Relaxed structures from a DFT study of these cases:
- an N vacancy with added F near the interface of pseudomorphic Al0.25Ga0.75N on GaN(0001)
- an N vacancy near the interface of pseudomorphic Al0.25Ga0.75N on GaN(0001)

They can include metastable forms and reference structures, such as a clean host or a free molecule. Learned potentials proposed many of the starting structures, and made any amorphous part.

A periodic cell (Al20FGa140N159), relaxed in HSE06:
320
Lattice="12.7344 0 0 0 11.0283 0 0 0 25.7721" pbc="T T T"
N 3.184 1.836 0.665
N 6.367 1.838 0.709
N 9.548 1.834 0.663
N 12.732 1.837 0.71
N 1.589 4.592 0.711
N 4.777 4.593 0.71
N 7.955 4.593 0.708
N 11.143 4.592 0.71
N 0.001 7.351 0.665
N 3.183 7.354 0.711
N 6.368 7.352 0.665
N 9.548 7.354 0.708
N 1.594 10.104 0.707
N 4.774 10.106 0.71
N 7.96 10.106 0.711
N 11.139 10.104 0.708
Ga 1.597 0.917 1.325
Ga 4.771 0.919 1.33
Ga 7.962 0.919 1.333
Ga 11.133 0.917 1.327
Ga 3.183 3.668 1.33
Ga 6.367 3.673 1.342
Ga 9.546 3.667 1.325
Ga 12.733 3.673 1.342
Ga 1.587 6.435 1.33
Ga 4.781 6.436 1.328
Ga 7.953 6.434 1.332
Ga 11.145 6.437 1.325
Ga 0 9.184 1.33
Ga 3.183 9.19 1.345
Ga 6.366 9.183 1.334
Ga 9.549 9.188 1.346
N 1.593 0.911 3.28
N 4.773 0.916 3.287
N 7.956 0.916 3.291
N 11.131 0.911 3.282
N 3.182 3.67 3.29
N 6.365 3.671 3.293
N 9.541 3.667 3.28
N 12.728 3.671 3.298
N 1.588 6.433 3.29
N 4.778 6.435 3.285
N 7.955 6.431 3.289
N 11.14 6.437 3.28
N 3.182 9.191 3.298
N 6.365 9.186 3.292
N 9.547 9.187 3.299
N 12.733 9.188 3.288
Ga 3.181 1.828 3.918
Ga 6.363 1.833 3.928
Ga 9.546 1.833 3.926
Ga 12.729 1.819 3.904
Ga 1.59 4.593 3.916
Ga 4.778 4.597 3.913
Ga 7.955 4.593 3.924
Ga 11.125 4.598 3.901
Ga 9.547 7.349 3.927
Ga 3.187 7.353 3.918
Ga 6.367 7.352 3.931
Ga 12.728 7.352 3.92
Ga 1.589 10.106 3.93
Ga 4.775 10.109 3.93
Ga 7.955 10.107 3.93
Ga 11.14 10.103 3.928
N 11.111 4.602 5.849
N 3.179 1.823 5.87
N 6.359 1.834 5.886
N 9.545 1.831 5.882
N 12.725 1.805 5.853
N 1.583 4.588 5.886
N 4.782 4.6 5.866
N 7.951 4.593 5.88
N 9.548 7.347 5.884
N 3.188 7.356 5.874
N 6.367 7.353 5.886
N 12.727 7.352 5.875
N 1.588 10.106 5.889
N 4.774 10.11 5.888
N 7.956 10.106 5.886
N 11.139 10.095 5.885
Ga 12.682 3.645 6.425
Ga 1.587 0.917 6.525
Ga 4.769 0.917 6.532
Ga 7.951 0.914 6.523
Ga 11.132 0.902 6.517
Ga 3.208 3.659 6.467
Ga 6.364 3.673 6.519
Ga 9.536 3.67 6.513
Ga 4.776 6.434 6.52
Ga 7.957 6.43 6.522
Ga 11.14 6.43 6.517
Ga 1.592 6.454 6.48
Ga 3.184 9.193 6.527
Ga 6.364 9.19 6.527
Ga 9.545 9.182 6.524
Ga 12.733 9.185 6.531
N 12.658 3.635 8.356
N 3.201 3.675 8.426
N 1.587 0.93 8.486
N 4.756 0.932 8.489
N 7.947 0.914 8.478
N 11.128 0.893 8.473
N 6.358 3.676 8.475
N 9.533 3.664 8.47
N 1.601 6.431 8.455
N 4.778 6.439 8.472
N 7.961 6.43 8.478
N 11.154 6.425 8.477
N 0.009 9.17 8.49
N 3.181 9.191 8.482
N 6.361 9.196 8.482
N 9.547 9.177 8.482
Ga 1.551 4.558 8.749
Ga 6.358 1.839 9.121
Ga 9.542 1.824 9.112
Ga 12.711 1.823 9.105
Ga 4.774 4.607 9.117
Ga 7.95 4.592 9.113
Ga 11.126 4.583 9.084
Ga 0.018 7.33 9.147
Ga 9.557 7.339 9.12
Ga 3.195 7.354 9.136
Ga 6.372 7.357 9.117
Ga 1.593 10.113 9.127
Ga 4.771 10.121 9.128
Ga 7.957 10.105 9.12
Ga 11.145 10.084 9.12
Ga 3.171 1.865 9.151
F 1.244 3.883 10.517
N 12.668 1.745 11.076
N 6.368 1.847 11.076
N 9.546 1.819 11.07
N 3.162 1.953 11.107
N 4.819 4.628 11.064
N 7.965 4.597 11.07
N 11.125 4.578 11.053
N 0.096 7.272 11.096
N 9.584 7.323 11.076
N 3.241 7.407 11.076
N 6.401 7.374 11.069
N 11.157 10.043 11.076
N 1.601 10.127 11.082
N 7.97 10.107 11.076
N 4.785 10.161 11.082
Ga 11.104 0.837 11.721
Ga 1.599 0.945 11.718
Ga 7.949 0.915 11.715
Ga 4.748 0.98 11.72
Ga 6.371 3.683 11.705
Ga 9.524 3.659 11.709
Ga 7.976 6.434 11.714
Ga 11.197 6.421 11.718
Ga 4.808 6.463 11.713
Ga 0.043 9.137 11.717
Ga 3.201 9.218 11.711
Ga 6.367 9.21 11.715
Ga 9.553 9.16 11.704
Ga 12.533 3.521 11.756
Ga 3.15 3.895 11.785
Ga 1.768 6.281 11.784
N 0.011 3.671 13.646
N 1.628 0.943 13.682
N 4.751 0.949 13.683
N 7.992 0.939 13.676
N 11.111 0.927 13.681
N 3.209 3.647 13.743
N 9.562 3.64 13.671
N 6.379 3.683 13.655
N 11.19 6.448 13.68
N 4.822 6.461 13.681
N 7.942 6.452 13.675
N 0.009 9.157 13.68
N 3.198 9.206 13.661
N 6.375 9.163 13.677
N 9.556 9.185 13.653
N 1.582 6.488 13.761
Ga 0.007 1.822 14.307
Al 3.193 1.845 14.291
Ga 6.372 1.848 14.296
Al 9.554 1.836 14.28
Ga 1.613 4.618 14.299
Ga 4.798 4.609 14.315
Ga 7.967 4.597 14.295
Ga 11.147 4.602 14.304
Al 0.015 7.361 14.296
Ga 3.207 7.375 14.317
Al 6.381 7.36 14.28
Ga 9.563 7.351 14.293
Ga 1.603 10.111 14.296
Ga 4.785 10.122 14.295
Ga 7.968 10.11 14.293
Ga 11.148 10.099 14.297
N 3.189 1.836 16.188
N 9.556 1.841 16.175
N -0.001 7.359 16.192
N 6.379 7.357 16.176
N 0.003 1.874 16.255
N 6.375 1.878 16.253
N 1.561 4.577 16.26
N 4.82 4.587 16.268
N 7.938 4.58 16.251
N 11.18 4.578 16.253
N 3.202 7.396 16.273
N 9.559 7.387 16.25
N 1.628 10.094 16.255
N 4.755 10.098 16.254
N 7.998 10.095 16.25
N 11.118 10.092 16.253
Ga 1.592 6.443 16.849
Al 9.557 9.19 16.849
Ga 1.606 0.923 16.86
Ga 4.776 0.927 16.858
Ga 7.971 0.925 16.853
Ga 11.138 0.923 16.855
Al 0.007 3.677 16.857
Ga 3.19 3.671 16.851
Al 6.377 3.679 16.856
Ga 9.557 3.668 16.856
Ga 4.796 6.445 16.865
Ga 7.96 6.44 16.854
Ga 11.156 6.44 16.86
Ga 0.006 9.186 16.86
Al 3.193 9.198 16.857
Ga 6.375 9.186 16.854
N 0.003 3.676 18.747
N 6.375 3.677 18.747
N 3.189 9.196 18.748
N 9.556 9.191 18.742
N 1.628 0.94 18.815
N 4.749 0.94 18.815
N 7.997 0.939 18.811
N 11.114 0.939 18.811
N 3.189 3.641 18.812
N 9.556 3.639 18.812
N 1.565 6.454 18.811
N 4.816 6.455 18.82
N 7.932 6.453 18.812
N 11.179 6.452 18.815
N 0.005 9.156 18.817
N 6.373 9.155 18.812
Ga 0.004 1.846 19.416
Al 3.189 1.841 19.413
Ga 6.373 1.847 19.415
Al 9.555 1.839 19.413
Ga 1.591 4.594 19.412
Ga 4.787 4.593 19.414
Ga 7.958 4.593 19.415
Ga 11.154 4.592 19.417
Al 0.006 7.353 19.412
Ga 3.189 7.363 19.413
Al 6.374 7.355 19.416
Ga 9.556 7.361 19.415
Ga 1.603 10.108 19.418
Ga 4.775 10.108 19.416
Ga 7.971 10.107 19.413
Ga 11.14 10.106 19.415
N 3.187 1.839 21.303
N 9.554 1.838 21.302
N 0.003 7.352 21.302
N 6.372 7.354 21.304
N 0.003 1.875 21.373
N 6.371 1.876 21.373
N 1.562 4.577 21.372
N 4.811 4.577 21.373
N 7.93 4.577 21.373
N 11.178 4.577 21.374
N 3.187 7.39 21.372
N 9.554 7.39 21.372
N 1.627 10.091 21.375
N 4.747 10.091 21.373
N 7.995 10.091 21.371
N 11.113 10.091 21.372
Ga 1.603 0.924 21.973
Ga 4.771 0.924 21.973
Ga 7.969 0.923 21.973
Ga 11.138 0.923 21.973
Al 0.003 3.676 21.974
Ga 3.187 3.668 21.972
Al 6.37 3.676 21.974
Ga 9.553 3.667 21.973
Ga 1.588 6.438 21.972
Ga 4.786 6.438 21.972
Ga 7.955 6.438 21.973
Ga 11.153 6.438 21.973
Ga 0.003 9.182 21.972
Al 3.187 9.19 21.974
Ga 6.371 9.183 21.974
Al 9.553 9.191 21.974
N 1.627 0.938 23.93
N 4.742 0.938 23.929
N 7.994 0.937 23.928
N 11.109 0.937 23.929
N 3.185 3.636 23.93
N 9.551 3.635 23.93
N 0.001 3.675 23.868
N 6.368 3.675 23.867
N 1.559 6.452 23.93
N 4.811 6.453 23.93
N 7.926 6.452 23.929
N 11.178 6.452 23.93
N 0.001 9.15 23.928
N 3.185 9.189 23.867
N 6.369 9.15 23.93
N 9.551 9.19 23.867
Ga 0.001 1.842 24.528
Al 3.185 1.837 24.538
Ga 6.369 1.842 24.528
Al 9.551 1.836 24.537
Ga 1.589 4.592 24.529
Ga 4.781 4.592 24.528
Ga 7.955 4.592 24.527
Ga 11.148 4.592 24.528
Al 0.002 7.352 24.537
Ga 3.185 7.357 24.529
Al 6.369 7.352 24.538
Ga 9.551 7.357 24.528
Ga 1.597 10.105 24.527
Ga 4.773 10.106 24.529
Ga 7.964 10.106 24.53
Ga 11.139 10.105 24.528

A periodic cell (Al20FGa140N159, charge +1, net moment 1 μB), relaxed in HSE06:
320
Lattice="12.7344 0 0 0 11.0283 0 0 0 25.7721" pbc="T T T"
N -0.001 1.84 0.714
N 3.184 1.838 0.669
N 6.367 1.84 0.712
N 9.549 1.837 0.667
N 1.589 4.594 0.716
N 4.776 4.593 0.714
N 7.956 4.594 0.712
N 11.144 4.593 0.714
N 0 7.352 0.669
N 3.183 7.354 0.714
N 6.367 7.352 0.668
N 9.549 7.354 0.711
N 1.593 10.108 0.711
N 4.774 10.108 0.712
N 7.96 10.108 0.713
N 11.139 10.107 0.711
Ga 1.596 0.921 1.328
Ga 4.771 0.921 1.33
Ga 7.963 0.921 1.331
Ga 11.135 0.921 1.329
Ga 3.183 3.67 1.332
Ga 6.367 3.675 1.343
Ga 9.548 3.67 1.329
Ga 12.733 3.676 1.345
Ga 1.586 6.436 1.332
Ga 4.781 6.436 1.329
Ga 7.953 6.436 1.331
Ga 11.145 6.437 1.328
Ga -0.001 9.186 1.329
Ga 3.184 9.192 1.342
Ga 6.367 9.184 1.331
Ga 9.549 9.19 1.344
N 1.593 0.919 3.289
N 4.773 0.92 3.29
N 7.958 0.92 3.291
N 11.136 0.919 3.289
N 3.181 3.675 3.297
N 6.365 3.675 3.298
N 9.545 3.673 3.289
N 12.731 3.676 3.305
N 1.588 6.436 3.297
N 4.778 6.435 3.289
N 7.955 6.434 3.292
N 11.139 6.436 3.287
N 3.183 9.194 3.297
N 6.365 9.188 3.292
N 9.548 9.19 3.3
N 12.732 9.192 3.289
Ga 3.183 1.834 3.919
Ga 6.366 1.837 3.923
Ga 9.547 1.838 3.924
Ga 12.731 1.83 3.912
Ga 1.59 4.596 3.92
Ga 4.777 4.598 3.916
Ga 7.956 4.596 3.922
Ga 11.132 4.599 3.912
Ga 3.188 7.356 3.913
Ga 6.367 7.353 3.926
Ga 9.546 7.352 3.922
Ga 12.726 7.357 3.916
Ga 1.589 10.11 3.92
Ga 4.777 10.111 3.922
Ga 7.956 10.11 3.923
Ga 11.139 10.11 3.921
N 3.183 1.833 5.881
N 6.365 1.839 5.884
N 9.546 1.839 5.884
N 12.729 1.827 5.874
N 1.586 4.598 5.901
N 4.777 4.598 5.88
N 7.953 4.597 5.883
N 11.126 4.601 5.874
N 3.19 7.361 5.875
N 6.365 7.353 5.886
N 9.546 7.352 5.884
N 12.721 7.362 5.876
N 1.589 10.111 5.883
N 4.776 10.112 5.884
N 7.955 10.11 5.884
N 11.136 10.11 5.882
Ga 1.59 0.918 6.511
Ga 4.778 0.918 6.516
Ga 7.955 0.918 6.515
Ga 11.133 0.916 6.51
Ga 3.199 3.667 6.483
Ga 6.366 3.675 6.515
Ga 9.539 3.676 6.512
Ga 12.702 3.662 6.467
Ga 4.776 6.435 6.513
Ga 7.955 6.434 6.516
Ga 11.135 6.436 6.512
Ga 1.588 6.467 6.468
Ga 3.184 9.198 6.512
Ga 6.366 9.191 6.515
Ga 9.545 9.19 6.514
Ga 12.728 9.199 6.511
N 12.703 3.664 8.444
N 1.587 6.465 8.443
N 1.591 0.924 8.475
N 4.772 0.923 8.476
N 7.955 0.918 8.476
N 11.136 0.921 8.472
N 3.182 3.676 8.473
N 6.358 3.675 8.478
N 9.541 3.676 8.473
N 4.77 6.431 8.476
N 7.954 6.433 8.476
N 11.141 6.433 8.478
N 3.181 9.196 8.477
N 6.364 9.189 8.475
N 9.547 9.189 8.476
N 12.731 9.198 8.474
Ga 1.568 4.608 8.812
Ga 3.184 1.832 9.117
Ga 6.366 1.836 9.113
Ga 9.543 1.838 9.106
Ga 12.729 1.827 9.092
Ga 4.777 4.599 9.12
Ga 7.95 4.597 9.108
Ga 11.121 4.599 9.104
Ga 3.19 7.359 9.093
Ga 6.365 7.353 9.11
Ga 9.543 7.352 9.11
Ga 12.722 7.367 9.102
Ga 1.589 10.113 9.11
Ga 4.779 10.113 9.107
Ga 7.954 10.109 9.111
Ga 11.135 10.112 9.104
F 1.113 4.878 10.791
N 0.003 1.83 11.058
N 3.204 1.818 11.069
N 6.374 1.831 11.073
N 9.548 1.84 11.064
N 4.793 4.59 11.074
N 7.954 4.6 11.066
N 11.104 4.596 11.07
N 6.361 7.346 11.066
N 9.547 7.348 11.069
N 3.187 7.35 11.059
N 12.716 7.389 11.066
N 1.589 10.119 11.072
N 4.788 10.103 11.067
N 7.956 10.106 11.069
N 11.133 10.117 11.064
Ga 1.609 0.927 11.721
Ga 4.796 0.904 11.719
Ga 7.962 0.912 11.713
Ga 11.12 0.907 11.711
Ga 6.382 3.667 11.707
Ga 9.514 3.671 11.716
Ga 4.781 6.422 11.721
Ga 7.952 6.434 11.712
Ga 11.133 6.441 11.717
Ga 3.196 9.215 11.699
Ga 6.373 9.179 11.713
Ga 9.544 9.187 11.7
Ga 12.718 9.226 11.716
Ga 3.253 3.631 11.781
Ga 12.564 3.585 11.756
Ga 1.583 6.632 11.771
N 0.006 3.677 13.646
N 3.187 9.183 13.644
N 9.555 9.189 13.646
N 1.631 0.934 13.676
N 4.756 0.924 13.676
N 7.996 0.933 13.672
N 11.121 0.938 13.668
N 3.224 3.618 13.734
N 9.558 3.639 13.673
N 6.38 3.67 13.652
N 1.562 6.449 13.673
N 4.81 6.445 13.676
N 7.933 6.446 13.671
N 11.175 6.449 13.671
N 6.373 9.149 13.671
N 0.002 9.155 13.672
Ga 0.01 1.824 14.307
Al 3.2 1.813 14.306
Ga 6.376 1.834 14.3
Al 9.555 1.835 14.282
Ga 1.617 4.58 14.284
Ga 4.807 4.594 14.321
Ga 7.964 4.593 14.301
Ga 11.137 4.602 14.308
Al 6.375 7.35 14.282
Ga 3.204 7.355 14.309
Ga 9.549 7.355 14.295
Al 12.723 7.357 14.293
Ga 1.598 10.103 14.298
Ga 4.784 10.099 14.299
Ga 7.964 10.106 14.295
Ga 11.14 10.107 14.298
N 3.19 1.825 16.19
N 9.557 1.835 16.172
N 0.006 1.871 16.249
N 1.567 4.574 16.235
N 11.179 4.575 16.249
N 0.004 7.349 16.175
N 6.372 7.348 16.173
N 9.556 7.385 16.246
N 1.626 10.087 16.248
N 4.75 10.085 16.249
N 7.994 10.088 16.247
N 11.117 10.09 16.247
N 6.373 1.869 16.251
N 4.818 4.577 16.265
N 7.936 4.574 16.25
N 3.188 7.383 16.25
Ga 1.604 0.916 16.866
Ga 4.778 0.915 16.865
Ga 7.972 0.919 16.858
Ga 11.138 0.921 16.859
Al 0.007 3.675 16.853
Ga 3.191 3.662 16.855
Al 6.377 3.671 16.86
Ga 9.555 3.663 16.86
Ga 1.588 6.432 16.858
Ga 4.791 6.436 16.866
Ga 7.956 6.434 16.859
Ga 11.152 6.436 16.861
Ga 0.004 9.18 16.86
Al 3.188 9.187 16.856
Ga 6.373 9.177 16.858
Al 9.554 9.188 16.852
N 0.005 3.674 18.739
N 6.373 3.672 18.747
N 3.187 9.187 18.743
N 9.555 9.187 18.74
N 1.627 0.934 18.814
N 4.749 0.933 18.814
N 7.997 0.935 18.81
N 11.115 0.935 18.81
N 3.187 3.636 18.808
N 9.556 3.636 18.81
N 1.563 6.448 18.808
N 7.931 6.449 18.81
N 11.178 6.449 18.81
N 4.811 6.451 18.814
N 0.003 9.15 18.81
N 6.371 9.15 18.81
Ga 0.003 1.844 19.419
Al 3.188 1.835 19.416
Ga 6.373 1.842 19.42
Al 9.555 1.835 19.416
Ga 1.59 4.588 19.419
Ga 4.786 4.588 19.418
Ga 7.957 4.589 19.419
Ga 11.154 4.588 19.418
Al 0.004 7.349 19.416
Ga 3.187 7.357 19.419
Al 6.372 7.35 19.418
Ga 9.554 7.358 19.418
Ga 1.602 10.102 19.42
Ga 4.773 10.101 19.42
Ga 7.97 10.102 19.417
Ga 11.139 10.102 19.418
N 3.186 1.836 21.303
N 9.554 1.836 21.303
N 0.003 7.35 21.302
N 6.37 7.35 21.304
N 0.002 1.874 21.373
N 6.37 1.873 21.374
N 1.562 4.574 21.372
N 4.81 4.574 21.372
N 7.93 4.574 21.373
N 11.178 4.575 21.372
N 3.185 7.387 21.373
N 9.554 7.388 21.372
N 1.626 10.088 21.374
N 4.745 10.088 21.373
N 7.994 10.088 21.371
N 11.113 10.089 21.372
Ga 1.602 0.922 21.976
Ga 4.77 0.921 21.976
Ga 7.969 0.921 21.976
Ga 11.137 0.922 21.976
Al 0.003 3.674 21.978
Ga 3.186 3.665 21.977
Al 6.37 3.674 21.977
Ga 9.553 3.665 21.976
Ga 1.586 6.435 21.977
Ga 4.785 6.435 21.976
Ga 7.954 6.436 21.976
Ga 11.153 6.436 21.976
Ga 0.002 9.179 21.976
Al 3.186 9.188 21.978
Ga 6.37 9.18 21.976
Al 9.553 9.188 21.976
N 1.627 0.938 23.932
N 4.742 0.938 23.931
N 7.994 0.937 23.931
N 11.11 0.938 23.931
N 3.184 3.636 23.932
N 9.552 3.635 23.931
N 0.001 3.675 23.87
N 6.368 3.675 23.869
N 1.558 6.451 23.932
N 4.81 6.452 23.932
N 7.926 6.452 23.931
N 11.178 6.452 23.932
N 0.001 9.149 23.931
N 6.368 9.15 23.931
N 3.185 9.188 23.87
N 9.551 9.189 23.868
Ga 0.001 1.842 24.531
Al 3.185 1.837 24.541
Ga 6.368 1.842 24.53
Al 9.551 1.837 24.54
Ga 1.588 4.591 24.532
Ga 4.781 4.591 24.531
Ga 7.955 4.592 24.53
Ga 11.148 4.591 24.531
Al 0.001 7.351 24.541
Ga 3.184 7.356 24.532
Al 6.368 7.351 24.54
Ga 9.551 7.356 24.53
Ga 1.597 10.105 24.529
Ga 4.772 10.106 24.53
Ga 7.964 10.106 24.531
Ga 11.139 10.105 24.53

A periodic cell (Al20FGa140N160, charge -1), relaxed in r2SCAN:
321
Lattice="12.7344 0 0 0 11.0283 0 0 0 25.7721" pbc="T T T"
N -0.001 7.354 0.647
N -0.001 1.819 0.687
N 3.182 1.839 0.664
N 6.366 1.843 0.713
N 9.55 1.839 0.664
N 1.591 4.593 0.693
N 4.776 4.595 0.71
N 7.957 4.595 0.71
N 11.142 4.593 0.693
N 3.199 7.364 0.685
N 6.366 7.355 0.662
N 9.533 7.364 0.685
N 1.594 10.104 0.708
N 4.775 10.114 0.711
N 7.957 10.114 0.711
N 11.139 10.104 0.708
Ga 1.595 0.918 1.341
Ga 4.768 0.926 1.344
Ga 7.964 0.926 1.344
Ga 11.137 0.918 1.341
Ga -0.001 3.659 1.329
Ga 3.176 3.674 1.345
Ga 9.556 3.674 1.345
Ga 1.599 6.444 1.317
Ga 4.78 6.438 1.339
Ga 7.952 6.438 1.339
Ga 11.133 6.444 1.317
Ga -0.001 9.177 1.345
Ga 6.366 9.186 1.341
Ga 6.366 3.68 1.357
Ga 3.184 9.19 1.351
Ga 9.547 9.19 1.351
N 12.733 3.596 3.237
N 1.656 6.474 3.228
N 11.075 6.474 3.228
N 1.603 0.905 3.294
N 4.776 0.925 3.297
N 7.956 0.925 3.297
N 11.128 0.906 3.294
N 3.187 3.672 3.295
N 6.366 3.678 3.305
N 9.545 3.672 3.295
N 4.79 6.433 3.293
N 7.942 6.433 3.292
N -0.001 9.193 3.295
N 3.195 9.203 3.3
N 6.366 9.19 3.295
N 9.537 9.203 3.3
Ga -0.001 1.818 3.92
Ga 3.181 1.843 3.941
Ga 6.366 1.843 3.938
Ga 9.551 1.843 3.941
Ga 1.572 4.606 3.941
Ga 4.769 4.595 3.937
Ga 7.963 4.596 3.937
Ga 11.16 4.606 3.941
Ga -0.001 7.332 3.944
Ga 3.197 7.359 3.919
Ga 6.366 7.352 3.939
Ga 9.536 7.359 3.919
Ga 1.591 10.102 3.938
Ga 4.778 10.116 3.935
Ga 7.954 10.116 3.935
Ga 11.141 10.102 3.938
F -0.001 5.516 4.717
N -0.001 1.842 5.886
N 3.203 1.827 5.898
N 6.366 1.833 5.897
N 9.529 1.827 5.898
N 4.791 4.593 5.896
N 7.942 4.593 5.895
N 6.366 7.347 5.895
N 3.184 7.353 5.885
N 9.549 7.353 5.885
N 1.6 10.133 5.897
N 4.779 10.1 5.893
N 7.954 10.1 5.893
N 11.132 10.133 5.897
N 1.683 4.543 5.964
N 11.049 4.543 5.965
N -0.001 7.463 5.966
Ga 1.596 0.938 6.525
Ga 4.78 0.905 6.529
Ga 7.952 0.905 6.529
Ga 11.136 0.938 6.525
Ga 6.366 3.674 6.53
Ga 12.733 3.694 6.518
Ga 1.578 6.428 6.517
Ga 4.769 6.429 6.524
Ga 7.963 6.429 6.524
Ga 11.154 6.428 6.517
Ga 3.176 9.187 6.523
Ga 6.366 9.181 6.525
Ga 9.556 9.187 6.523
Ga 3.228 3.653 6.563
Ga 9.504 3.653 6.563
Ga -0.001 9.249 6.561
N 1.594 0.927 8.489
N 4.778 0.912 8.49
N 7.954 0.912 8.49
N 11.138 0.927 8.489
N 3.203 3.666 8.521
N 6.366 3.673 8.494
N 9.529 3.666 8.521
N 12.733 3.677 8.494
N 1.592 6.435 8.491
N 4.774 6.431 8.486
N 7.958 6.431 8.486
N 11.14 6.435 8.491
N 3.181 9.191 8.488
N 6.366 9.186 8.485
N 9.55 9.191 8.488
N 12.733 9.217 8.519
Ga -0.001 1.842 9.118
Ga 3.188 1.832 9.129
Ga 6.366 1.834 9.122
Ga 9.544 1.832 9.129
Ga 1.596 4.594 9.109
Ga 4.78 4.597 9.132
Ga 7.952 4.597 9.132
Ga 11.136 4.594 9.109
Ga 3.18 7.35 9.116
Ga 6.366 7.349 9.114
Ga 9.552 7.35 9.116
Ga -0.001 7.36 9.105
Ga 1.595 10.12 9.128
Ga 4.776 10.104 9.118
Ga 7.956 10.104 9.118
Ga 11.137 10.12 9.128
N -0.001 1.834 11.081
N 3.185 1.834 11.084
N 6.366 1.835 11.083
N 9.548 1.834 11.084
N 1.595 4.596 11.077
N 4.776 4.599 11.089
N 7.956 4.599 11.089
N 11.137 4.596 11.077
N -0.001 7.354 11.071
N 3.184 7.351 11.079
N 6.366 7.352 11.073
N 9.548 7.351 11.079
N 1.593 10.114 11.087
N 4.778 10.109 11.079
N 7.954 10.109 11.079
N 11.14 10.114 11.087
Ga 1.591 0.922 11.718
Ga 4.774 0.917 11.716
Ga 7.958 0.917 11.716
Ga 11.14 0.921 11.718
Ga 3.182 3.675 11.711
Ga 6.366 3.675 11.709
Ga 9.55 3.675 11.711
Ga 12.733 3.678 11.696
Ga 1.588 6.434 11.706
Ga 4.776 6.436 11.715
Ga 7.956 6.436 11.715
Ga 11.144 6.434 11.706
Ga -0.001 9.189 11.709
Ga 3.184 9.19 11.703
Ga 6.366 9.187 11.712
Ga 9.548 9.19 11.703
N 12.733 3.677 13.649
N 1.621 0.938 13.679
N 4.744 0.936 13.678
N 7.988 0.936 13.678
N 11.111 0.938 13.679
N 3.183 3.64 13.676
N 9.549 3.64 13.676
N 6.366 3.675 13.657
N 1.56 6.452 13.672
N 4.806 6.452 13.677
N 7.926 6.452 13.677
N 11.172 6.452 13.672
N 3.183 9.19 13.653
N 6.366 9.154 13.675
N 9.549 9.19 13.653
N 12.733 9.155 13.674
Ga -0.001 1.841 14.288
Al 3.183 1.839 14.276
Ga 6.366 1.837 14.291
Al 9.549 1.839 14.276
Ga 1.59 4.596 14.285
Ga 4.774 4.595 14.288
Ga 7.958 4.595 14.288
Ga 11.142 4.596 14.285
Al -0.001 7.352 14.272
Ga 3.182 7.352 14.287
Al 6.366 7.353 14.277
Ga 9.551 7.352 14.287
Ga 1.59 10.109 14.287
Ga 4.774 10.108 14.289
Ga 7.958 10.108 14.289
Ga 11.142 10.109 14.287
N 3.183 1.838 16.17
N 9.549 1.838 16.17
N -0.001 1.875 16.245
N 6.366 1.874 16.247
N 1.56 4.577 16.243
N 4.805 4.578 16.245
N 7.927 4.577 16.245
N 11.172 4.578 16.243
N -0.001 7.352 16.167
N 3.182 7.388 16.244
N 6.366 7.353 16.17
N 9.55 7.388 16.244
N 1.622 10.091 16.244
N 4.744 10.091 16.245
N 7.989 10.091 16.245
N 11.11 10.091 16.244
Ga 1.597 0.923 16.846
Ga 4.768 0.923 16.848
Ga 7.964 0.923 16.848
Ga 11.135 0.923 16.846
Ga 3.182 3.67 16.846
Al 6.366 3.676 16.843
Ga 9.55 3.67 16.846
Al 12.733 3.677 16.842
Ga 1.584 6.437 16.846
Ga 4.78 6.437 16.847
Ga 7.952 6.437 16.847
Ga 11.148 6.437 16.846
Ga -0.001 9.183 16.845
Al 3.182 9.19 16.843
Ga 6.366 9.184 16.848
Al 9.55 9.19 16.843
N 6.366 3.676 18.733
N 12.733 3.676 18.732
N 3.183 9.191 18.732
N 9.549 9.191 18.732
N 1.624 0.939 18.801
N 4.742 0.938 18.803
N 7.99 0.939 18.803
N 11.108 0.938 18.801
N 3.183 3.638 18.802
N 9.549 3.638 18.802
N 1.558 6.452 18.801
N 4.808 6.452 18.802
N 7.924 6.452 18.802
N 11.174 6.453 18.801
N 6.366 9.153 18.803
N 12.733 9.152 18.8
Ga -0.001 1.845 19.407
Al 3.183 1.838 19.407
Ga 6.366 1.845 19.41
Al 9.549 1.838 19.407
Ga 1.585 4.592 19.407
Ga 4.78 4.592 19.408
Ga 7.952 4.591 19.408
Ga 11.147 4.592 19.407
Al -0.001 7.353 19.405
Ga 3.183 7.359 19.408
Al 6.366 7.353 19.407
Ga 9.549 7.359 19.408
Ga 1.596 10.106 19.406
Ga 4.769 10.107 19.409
Ga 7.963 10.107 19.409
Ga 11.136 10.106 19.406
N 3.184 1.838 21.292
N 9.549 1.838 21.292
N -0.001 7.353 21.29
N 6.366 7.354 21.291
N -0.001 1.875 21.361
N 6.366 1.877 21.365
N 1.558 4.576 21.36
N 4.808 4.576 21.361
N 7.924 4.575 21.361
N 11.174 4.576 21.36
N 3.184 7.391 21.361
N 9.548 7.391 21.361
N 1.624 10.09 21.359
N 4.742 10.092 21.363
N 7.99 10.092 21.363
N 11.108 10.09 21.359
Ga 1.599 0.922 21.969
Ga 4.768 0.924 21.974
Ga 7.964 0.924 21.974
Ga 11.133 0.922 21.969
Ga 3.183 3.668 21.971
Al 6.366 3.676 21.973
Ga 9.549 3.668 21.971
Al 12.733 3.675 21.968
Ga 1.584 6.437 21.968
Ga 4.782 6.436 21.969
Ga 7.95 6.436 21.969
Ga 11.148 6.438 21.968
Ga -0.001 9.184 21.969
Al 3.183 9.192 21.969
Ga 6.366 9.183 21.973
Al 9.549 9.192 21.969
N 1.629 0.937 23.918
N 4.74 0.941 23.926
N 7.992 0.941 23.926
N 11.103 0.937 23.918
N 3.185 3.635 23.92
N 9.547 3.635 23.92
N 6.366 3.676 23.862
N 12.733 3.673 23.854
N 1.558 6.455 23.916
N 4.813 6.452 23.918
N 7.919 6.452 23.918
N 11.174 6.455 23.916
N -0.001 9.153 23.918
N 3.184 9.195 23.855
N 6.366 9.151 23.925
N 9.548 9.195 23.855
Ga -0.001 1.836 24.523
Al 3.182 1.839 24.542
Ga 6.366 1.845 24.537
Al 9.55 1.839 24.542
Ga 1.587 4.592 24.526
Ga 4.778 4.593 24.535
Ga 7.954 4.593 24.535
Ga 11.145 4.592 24.526
Al -0.001 7.354 24.533
Ga 3.188 7.36 24.521
Al 6.366 7.352 24.54
Ga 9.544 7.36 24.521
Ga 1.595 10.106 24.533
Ga 4.77 10.109 24.535
Ga 7.962 10.109 24.535
Ga 11.137 10.106 24.533
